Relaxed point defects in Ba2Bi2O5 (P21/c)

Each is one defect in a periodic cell, named by the atoms that it adds and removes. Nearby atoms may have rearranged, and its site needn't be the most stable one. Unless it was free, the lattice is the bulk crystal's, which may come from another functional.

Tl in place of one Bi atom (Ba12Bi11O30Tl, charge -2), loosely relaxed in r2SCAN:
54
Lattice="1.0898 7.5428 -6.0699 8.5045 0 -6.0986 -6.3249 -7.5428 -6.0413" pbc="T T T"
O 2.732 -3.75 -15.172
Ba 5.135 3.251 -14.07
Bi 3.488 -0.9 -13.802
O 4.781 0.724 -13.797
Bi 1.453 -4.66 -13.529
Ba -0.283 -0.588 -13.462
O 4.778 -1.807 -12.433
O 2.172 0.25 -12.296
O -5.226 -0.023 -12.088
O -0.149 -5.495 -11.877
O -0.294 1.945 -11.841
Tl 2.738 -2.828 -10.948
Ba 4.657 0.549 -10.822
Ba -2.745 0.586 -10.759
Bi 2.853 4.684 -10.781
O 4.306 -4.482 -10.675
O 7.007 6.874 -10.682
O -0.366 -0.706 -10.629
Ba 6.545 4.312 -10.559
Bi 0.933 -6.622 -10.454
Bi 0.93 0.91 -10.491
O 4.182 3.098 -10.55
Ba -0.76 -3.244 -10.35
O -3.443 -1.75 -9.331
O 3.928 5.803 -9.348
O 4.016 -1.607 -9.225
O 1.611 3.774 -9.108
O 1.545 -3.94 -8.978
O 6.665 1.749 -8.907
O -0.703 -5.866 -8.82
O -0.661 1.704 -8.85
Bi 2.432 -0.967 -7.803
Ba 4.093 3.207 -7.768
O 6.419 4.426 -7.751
Bi 2.314 6.62 -7.722
O -3.75 -6.896 -7.573
Ba -3.356 -4.323 -7.631
O -1.006 -3.146 -7.558
O -0.951 4.431 -7.577
Ba 6.022 -0.553 -7.47
O 3.644 0.694 -7.455
Bi 0.373 -4.736 -7.365
Ba -1.358 -0.584 -7.382
Bi 0.385 2.853 -7.44
O 3.426 -2.071 -6.288
O 3.42 5.491 -6.327
O 1.079 -0.047 -5.987
O -1.217 2.011 -5.828
Ba 3.542 0.55 -4.698
Bi 1.809 4.665 -4.692
O -1.474 -0.654 -4.509
O 3.151 3.097 -4.491
Ba -2.013 -3.188 -4.401
Bi -0.122 0.909 -4.396

Tl in place of one Bi atom (Ba12Bi11O30Tl), loosely relaxed in r2SCAN:
54
Lattice="1.0898 7.5428 -6.0699 8.5045 0 -6.0986 -6.3249 -7.5428 -6.0413" pbc="T T T"
O 2.717 -3.638 -15.095
Ba 5.149 3.256 -13.989
Bi 3.421 -0.977 -13.818
O 0.094 -3.088 -13.64
O 4.624 0.72 -13.593
Bi 1.448 -4.649 -13.49
Ba -0.298 -0.562 -13.503
O 4.643 -2.003 -12.469
O 0.074 2.009 -11.978
O 2.194 -0.693 -11.8
Tl 2.993 -2.632 -10.799
Ba -2.883 0.599 -10.807
Ba 4.681 0.582 -10.801
Bi 2.866 4.685 -10.78
O 4.251 -4.404 -10.743
O -0.541 -0.591 -10.663
O 6.994 6.879 -10.664
O 4.18 3.092 -10.568
Bi 0.913 -6.621 -10.514
Ba -0.855 -3.165 -10.531
Ba 6.542 4.326 -10.509
Bi 0.9 0.858 -10.413
O 3.95 5.804 -9.353
O 1.56 -3.622 -9.302
O -3.538 -1.668 -9.333
O 4.086 -1.591 -9.176
O 1.618 3.792 -9.081
O -0.691 -5.793 -8.894
O -0.644 1.719 -8.908
O 6.717 1.797 -8.905
Bi 2.388 -0.922 -7.758
Ba 4.077 3.206 -7.776
Bi 2.314 6.613 -7.755
Ba -3.336 -4.339 -7.719
Bi 0.415 -4.608 -7.559
O -0.974 -3.093 -7.635
O -0.976 4.411 -7.628
O -3.751 -6.897 -7.542
Ba 6.02 -0.556 -7.479
Ba -1.424 -0.545 -7.42
O 3.638 0.703 -7.439
Bi 0.387 2.868 -7.446
O 3.382 -2.092 -6.299
O 3.376 5.5 -6.313
O 8.477 -0.015 -6.124
O 1.048 -0.063 -6.045
O -1.252 2.008 -5.859
O 6.143 2.026 -5.889
Ba 3.541 0.58 -4.719
Bi 1.744 4.686 -4.697
O -1.492 -0.654 -4.546
O 3.096 3.131 -4.479
Ba -1.909 -3.197 -4.411
Bi -0.138 0.908 -4.439

Tl in place of one Bi atom (Ba12Bi11O30Tl, charge -1, atomic moments summing to 0.8 μB), loosely relaxed in r2SCAN:
54
Lattice="1.0898 7.5428 -6.0699 8.5045 0 -6.0986 -6.3249 -7.5428 -6.0413" pbc="T T T"
O 2.724 -3.745 -15.151
Ba 5.162 3.231 -13.983
Bi 3.448 -0.895 -13.842
O 4.782 0.693 -13.774
O 0.114 -3.098 -13.716
Bi 1.459 -4.66 -13.502
Ba -0.289 -0.574 -13.483
O 4.606 -1.884 -12.407
O 2.168 0.183 -12.272
O -5.232 0.001 -12.102
O -0.161 2.025 -11.878
Tl 2.87 -2.83 -10.821
Ba 4.646 0.552 -10.829
Bi 2.864 4.679 -10.783
O -0.372 -0.679 -10.673
Ba -2.761 0.556 -10.748
O 7.009 6.875 -10.689
O 4.193 3.093 -10.571
Bi 0.93 -6.624 -10.483
Bi 0.952 0.909 -10.48
Ba 6.556 4.317 -10.523
Ba -0.817 -3.223 -10.397
O -3.455 -1.758 -9.318
O 3.934 5.789 -9.342
O 4.016 -1.613 -9.224
O 1.567 -3.837 -9.057
O 1.613 3.746 -9.116
O -0.721 -5.836 -8.853
O -0.656 1.697 -8.866
O 6.689 1.766 -8.887
Bi 2.401 -0.952 -7.772
Ba 4.1 3.2 -7.77
Bi 2.319 6.618 -7.722
O -3.747 -6.897 -7.551
Ba -3.358 -4.329 -7.646
O -0.994 -3.139 -7.564
O -0.948 4.419 -7.6
Ba 6.021 -0.557 -7.474
O 3.642 0.687 -7.456
Bi 0.36 -4.729 -7.415
Ba -1.362 -0.581 -7.386
Bi 0.395 2.846 -7.445
O 3.416 -2.076 -6.289
O 3.405 5.489 -6.31
O 1.07 -0.06 -5.999
O 6.164 2.046 -5.854
O -1.231 2.008 -5.84
Ba 3.542 0.554 -4.698
Bi 1.786 4.659 -4.687
O -4.177 -4.486 -4.589
O -1.494 -0.651 -4.53
O 3.125 3.093 -4.496
Ba -1.949 -3.191 -4.384
Bi -0.135 0.909 -4.405

Li in place of one Bi atom (Ba12Bi11LiO30, charge -2), loosely relaxed in r2SCAN:
54
Lattice="1.0898 7.5428 -6.0699 8.5045 0 -6.0986 -6.3249 -7.5428 -6.0413" pbc="T T T"
O 2.699 -3.722 -15.162
Ba 5.101 3.261 -14.187
Bi 3.391 -0.901 -13.816
O 0.127 -3.054 -13.654
O 4.716 0.712 -13.722
Bi 1.46 -4.631 -13.496
Ba -0.335 -0.533 -13.513
O 4.496 -1.905 -12.378
O 2.102 0.075 -12.235
O -0.272 1.938 -11.875
Li 3.582 -2.713 -10.794
Ba -2.776 0.635 -10.795
Ba 4.599 0.55 -10.849
Bi 2.872 4.695 -10.797
O 6.97 6.876 -10.701
O -0.414 -0.694 -10.619
Ba 6.549 4.298 -10.579
Bi 0.899 -6.63 -10.499
Bi 0.912 0.89 -10.505
O 4.184 3.101 -10.526
Ba -0.765 -3.225 -10.393
O 3.951 5.82 -9.375
O -3.449 -1.736 -9.307
O 4.018 -1.617 -9.274
O 1.615 3.816 -9.064
O 1.495 -3.722 -9.001
O -0.688 -5.822 -8.866
O -0.676 1.72 -8.853
O 6.663 1.826 -8.866
Bi 2.434 -1.034 -7.911
Ba 4.111 3.203 -7.775
Bi 2.293 6.607 -7.738
O -3.801 -6.88 -7.568
Ba -3.399 -4.304 -7.591
O -0.974 4.418 -7.551
O -1.038 -3.131 -7.495
Ba 5.996 -0.559 -7.532
O 3.606 0.676 -7.512
Bi 0.389 -4.672 -7.434
Ba -1.4 -0.561 -7.408
Bi 0.377 2.854 -7.428
O 3.39 -2.113 -6.342
O 3.4 5.493 -6.334
O 8.47 -0.023 -6.122
O 1.019 -0.118 -5.964
O 6.135 2.038 -5.869
O -1.236 1.98 -5.835
Ba 3.501 0.555 -4.778
Bi 1.806 4.679 -4.677
O -4.169 -4.419 -4.64
O -1.554 -0.653 -4.482
O 3.135 3.102 -4.49
Ba -1.915 -3.239 -4.413
Bi -0.148 0.872 -4.407

Li in place of one Bi atom (Ba12Bi11LiO30), loosely relaxed in r2SCAN:
54
Lattice="1.0898 7.5428 -6.0699 8.5045 0 -6.0986 -6.3249 -7.5428 -6.0413" pbc="T T T"
Bi 3.421 -1.006 -13.718
Ba 5.161 3.145 -13.735
O 0.163 -3.108 -13.589
Ba -0.334 -0.58 -13.559
Bi 1.518 -4.686 -13.503
O 4.809 0.535 -13.522
O -2.869 -2.001 -12.357
O 4.375 -2.199 -12.278
O 2.056 0.303 -12.277
O -5.21 -0.108 -12.012
O -0.098 2.259 -11.9
Bi 2.845 4.73 -10.784
O -0.438 -0.583 -10.736
Ba 4.671 0.545 -10.741
Ba -2.857 0.566 -10.698
Ba -0.687 -3.209 -10.581
Li 3.303 -2.72 -10.624
O 4.168 3.12 -10.617
O 6.985 6.862 -10.625
Bi 0.913 0.972 -10.496
Ba 6.59 4.32 -10.483
Bi 0.951 -6.665 -10.438
O 3.369 -4.61 -10.238
O 2.094 -4.031 -9.629
O -3.526 -1.712 -9.312
O 3.943 5.838 -9.349
O 4.13 -1.684 -9.241
O 1.57 3.862 -9.107
O -0.733 -5.812 -8.851
O -0.816 1.831 -8.938
O 6.719 1.776 -8.887
Ba -3.258 -4.296 -7.85
Bi 2.521 -1.015 -7.903
O -0.796 -3.096 -7.849
Ba 4.094 3.22 -7.806
Bi 2.338 6.667 -7.709
O 3.68 0.688 -7.595
O -3.762 -6.816 -7.452
Bi 0.361 2.85 -7.48
O -0.978 4.43 -7.514
Bi 0.33 -4.798 -7.373
Ba -1.273 -0.576 -7.437
Ba 6.069 -0.549 -7.41
O 3.427 -2.038 -6.29
O 1.075 0.044 -6.122
O 6.218 1.964 -5.863
O -1.247 2.014 -5.847
Ba 3.544 0.572 -4.821
Bi 1.797 4.683 -4.737
O -1.46 -0.692 -4.6
O 3.217 3.16 -4.564
Bi -0.109 0.893 -4.464
Ba -2.155 -3.099 -4.228
O 0.561 3.759 -3.076

Li in place of one Bi atom (Ba12Bi11LiO30, charge +2), loosely relaxed in r2SCAN:
54
Lattice="1.0898 7.5428 -6.0699 8.5045 0 -6.0986 -6.3249 -7.5428 -6.0413" pbc="T T T"
O 3.198 0.283 -17.753
Bi 3.342 -0.835 -13.898
O 0.103 -3.12 -13.727
O 4.788 0.643 -13.669
Ba 5.29 3.174 -13.599
Bi 1.549 -4.587 -13.494
Ba -0.372 -0.576 -13.427
O 4.116 -2.096 -12.453
O 2.055 0.297 -12.343
O -0.058 2.25 -11.916
Li 3.177 -2.982 -11.023
Ba 4.521 0.437 -10.84
O -0.52 -0.519 -10.691
Bi 2.901 4.637 -10.72
Ba -2.877 0.827 -10.591
O 4.311 3.128 -10.571
Bi 0.626 -6.413 -10.475
Ba -0.846 -3.1 -10.525
Bi 0.902 0.975 -10.484
O 6.948 6.934 -10.5
Ba 6.661 4.379 -10.447
O 4.367 -4.039 -10.145
O 1.51 -4.694 -9.747
O 4.208 -2.667 -9.522
O -3.454 -1.693 -9.293
O 3.777 5.937 -9.257
O 1.729 3.752 -9.085
O -0.773 -5.926 -8.814
O 6.889 1.662 -8.841
O -0.657 1.798 -8.835
O 3.725 0.423 -8.163
O -0.816 -3.105 -7.832
Ba 4.115 3.067 -7.762
Ba -3.276 -4.22 -7.744
Bi 2.319 -1.032 -7.734
Bi 2.367 6.636 -7.695
O -0.805 4.474 -7.459
O -3.824 -6.806 -7.407
Bi 0.368 -4.791 -7.423
Ba -1.364 -0.562 -7.444
Bi 0.454 2.822 -7.359
Ba 6.048 -0.571 -7.338
O 1.19 0.109 -6.35
O 3.392 5.488 -6.285
O 3.521 -1.893 -6.231
O 5.824 1.952 -5.936
O -1.18 2.1 -5.808
O -1.539 -0.596 -4.656
Ba 3.424 0.601 -4.702
Bi 1.826 4.745 -4.696
O 3.142 3.163 -4.489
Bi -0.219 0.968 -4.338
Ba -1.771 -3.126 -4.223
O 0.524 3.671 -3.045

Li in place of one Bi atom (Ba12Bi11LiO30, charge +4), loosely relaxed in r2SCAN:
54
Lattice="1.0898 7.5428 -6.0699 8.5045 0 -6.0986 -6.3249 -7.5428 -6.0413" pbc="T T T"
O 3.173 0.175 -17.725
O 2.759 -2.945 -14.678
Bi 3.666 -1.202 -13.827
O 4.623 0.632 -13.846
Ba 5.252 3.224 -13.626
Ba -0.363 -0.606 -13.356
Bi 1.397 -4.513 -13.267
O 2.255 -0.666 -12.401
O -0.051 2.155 -11.967
Li 3.432 -2.592 -11.183
Ba 4.523 0.495 -10.832
Bi 2.846 4.608 -10.769
Ba -0.866 -3.047 -10.58
O -0.63 -0.47 -10.621
Ba -2.983 0.941 -10.597
O 4.275 3.123 -10.611
O 6.873 6.914 -10.59
Bi 0.615 -6.498 -10.455
O -3.289 -4.382 -10.425
Bi 0.767 1.042 -10.351
Ba 6.587 4.37 -10.374
O 4.228 -3.866 -10.131
O 1.54 -4.863 -9.618
O 4.159 -2.494 -9.491
O -3.464 -1.585 -9.387
O 3.693 5.874 -9.252
O 1.635 3.534 -9.233
O -0.652 1.77 -8.87
O 7.05 1.895 -8.87
O -0.795 -5.995 -8.813
O 3.736 0.425 -8.158
O -0.696 -3.133 -7.926
Ba -3.132 -4.395 -7.764
Bi 2.313 -1.028 -7.763
Ba 3.996 3.048 -7.793
Bi 2.311 6.637 -7.712
O 6.236 4.394 -7.572
O -0.847 4.479 -7.561
Bi 0.428 -4.812 -7.518
O -3.843 -6.861 -7.402
Ba -1.342 -0.606 -7.418
Ba 6.062 -0.577 -7.416
Bi 0.429 2.868 -7.378
O -3.637 -2.104 -6.354
O 1.152 0.123 -6.359
O 3.262 5.411 -6.28
O 3.453 -1.924 -6.23
O 5.999 2.032 -5.977
O -1.22 2.108 -5.843
Ba 3.374 0.543 -4.706
Bi 1.785 4.779 -4.748
O -1.524 -0.524 -4.506
Bi -0.172 1.004 -4.398
Ba -1.845 -3.075 -4.312

Li in place of one Bi atom (Ba12Bi11LiO30, charge -1, atomic moments summing to 0.9 μB), loosely relaxed in r2SCAN:
54
Lattice="1.0898 7.5428 -6.0699 8.5045 0 -6.0986 -6.3249 -7.5428 -6.0413" pbc="T T T"
Ba 5.111 3.257 -14.15
Bi 3.366 -0.891 -13.827
O 4.691 0.711 -13.769
Ba -0.33 -0.545 -13.553
Bi 1.487 -4.629 -13.533
O 4.454 -1.892 -12.375
O 2.102 0.116 -12.268
O 9.564 7.514 -12.167
O -0.148 -5.446 -11.926
O -0.2 1.941 -11.862
Li 3.584 -2.692 -10.804
Ba 4.576 0.546 -10.83
Ba -2.778 0.621 -10.777
Bi 2.893 4.669 -10.775
O 4.271 -4.425 -10.71
O -0.425 -0.724 -10.69
O 6.974 6.928 -10.67
Ba 6.575 4.315 -10.606
Bi 0.932 -6.61 -10.529
Bi 0.92 0.824 -10.473
O 4.23 3.104 -10.491
Ba -0.803 -3.226 -10.315
O 3.916 5.848 -9.361
O -3.439 -1.795 -9.296
O 3.995 -1.629 -9.259
O 1.611 3.776 -9.092
O -0.613 -5.686 -8.871
O -0.67 1.675 -8.884
O 6.822 1.681 -8.899
O 1.499 -3.174 -8.573
Bi 2.421 -1.11 -7.854
O 6.455 4.45 -7.78
Ba 4.097 3.211 -7.732
Bi 2.296 6.628 -7.747
O -3.79 -6.872 -7.563
Ba -3.472 -4.298 -7.594
O -0.983 4.384 -7.581
Ba 5.993 -0.592 -7.525
O 3.621 0.665 -7.544
Bi 0.376 2.824 -7.462
Ba -1.455 -0.593 -7.406
Bi 0.318 -4.653 -7.28
O -1.143 -3.169 -7.339
O 3.464 -2.079 -6.288
O 3.398 5.512 -6.346
O 1.046 -0.187 -6.126
O -1.259 1.953 -5.864
Ba 3.491 0.553 -4.808
Bi 1.816 4.675 -4.715
O 3.157 3.103 -4.593
O -1.562 -0.675 -4.543
Ba -1.929 -3.258 -4.426
Bi -0.185 0.862 -4.438
O 0.532 3.67 -3.134

Li in place of one Bi atom (Ba12Bi11LiO30, charge +1, atomic moments summing to 0.9 μB), loosely relaxed in r2SCAN:
54
Lattice="1.0898 7.5428 -6.0699 8.5045 0 -6.0986 -6.3249 -7.5428 -6.0413" pbc="T T T"
Bi 3.331 -0.883 -13.852
O 0.114 -3.114 -13.694
O 4.752 0.629 -13.653
Ba 5.277 3.164 -13.6
Bi 1.534 -4.616 -13.456
Ba -0.373 -0.555 -13.44
O 4.178 -2.121 -12.421
O -2.961 -2.021 -12.316
O 2.066 0.203 -12.279
O 2.183 -7.346 -11.98
O -0.118 2.213 -11.906
Li 3.161 -2.982 -11.001
Ba 4.527 0.452 -10.811
O -0.528 -0.524 -10.685
Bi 2.912 4.644 -10.705
Ba -2.847 0.784 -10.632
O 4.309 3.114 -10.582
O 6.947 6.928 -10.579
Ba -0.845 -3.106 -10.53
Bi 0.894 0.983 -10.5
Bi 0.774 -6.44 -10.442
Ba 6.648 4.388 -10.411
O 4.352 -4.081 -10.159
O 1.408 -4.417 -9.638
O 4.225 -2.711 -9.524
O -3.471 -1.696 -9.301
O 3.843 5.877 -9.256
O 1.716 3.693 -9.105
O -0.847 -5.88 -8.817
O 6.875 1.67 -8.835
O -0.686 1.785 -8.814
O 3.721 0.456 -8.131
Ba -3.267 -4.236 -7.76
O -0.838 -3.056 -7.802
Bi 2.304 -1.004 -7.73
Ba 4.111 3.101 -7.734
Bi 2.313 6.706 -7.646
O -3.793 -6.793 -7.45
Bi 0.354 -4.747 -7.508
O -0.812 4.474 -7.478
Ba -1.387 -0.543 -7.43
Bi 0.447 2.823 -7.37
Ba 6.053 -0.564 -7.307
O 3.503 -1.908 -6.258
O 1.187 0.121 -6.326
O 5.971 1.974 -5.931
O -1.199 2.1 -5.798
Bi 1.808 4.739 -4.705
O -1.533 -0.595 -4.649
Ba 3.481 0.583 -4.649
O 3.135 3.155 -4.557
Ba -1.78 -3.143 -4.251
Bi -0.215 0.98 -4.332
O 0.527 3.64 -3.05

Li in place of one Bi atom (Ba12Bi11LiO30, charge +3, atomic moments summing to 0.9 μB), loosely relaxed in r2SCAN:
54
Lattice="1.0898 7.5428 -6.0699 8.5045 0 -6.0986 -6.3249 -7.5428 -6.0413" pbc="T T T"
O 3.169 0.055 -17.908
Bi 3.48 -0.947 -13.803
O 0.108 -3.129 -13.718
Ba 5.175 3.09 -13.609
Bi 1.554 -4.594 -13.502
Ba -0.34 -0.596 -13.487
O 4.831 0.559 -13.381
O 4.498 -2.241 -12.5
O -2.922 -1.986 -12.342
O 0.073 2.108 -12.022
O 2.22 -0.371 -11.88
Li 3.084 -2.064 -11.235
O -0.56 -0.557 -10.712
Ba -2.933 0.647 -10.681
Ba 4.667 0.613 -10.717
Bi 2.822 4.682 -10.734
Ba -0.844 -3.108 -10.608
Bi 0.752 -6.571 -10.493
Bi 0.911 0.844 -10.464
O 4.209 3.156 -10.53
O 6.93 6.886 -10.531
Ba 6.604 4.337 -10.446
O 3.78 -3.196 -9.913
O 2.099 -5.432 -9.47
O 4.043 -1.916 -9.421
O -3.479 -1.688 -9.356
O 3.787 5.94 -9.299
O 1.593 3.856 -9.063
O -0.813 1.814 -8.965
O -0.654 -5.892 -8.91
O 6.886 1.687 -8.866
Ba -3.233 -4.312 -7.929
O -0.676 -3.131 -7.917
O 3.72 0.554 -7.771
Bi 2.3 -0.942 -7.696
Ba 4.048 3.166 -7.727
Bi 2.358 6.66 -7.746
O -1.039 4.417 -7.625
Bi 0.44 -4.804 -7.461
Bi 0.305 2.847 -7.475
O -3.79 -6.81 -7.433
Ba -1.364 -0.612 -7.414
Ba 6.103 -0.585 -7.419
O 3.386 -2.014 -6.25
O 1.103 0.035 -6.243
O 6.082 2.058 -5.893
O -1.292 2.023 -5.8
Ba 3.471 0.597 -4.793
Bi 1.78 4.734 -4.76
O 3.151 3.17 -4.62
O -1.479 -0.68 -4.507
Ba -1.931 -3.183 -4.357
Bi -0.197 0.961 -4.359
O 0.557 3.704 -3.083
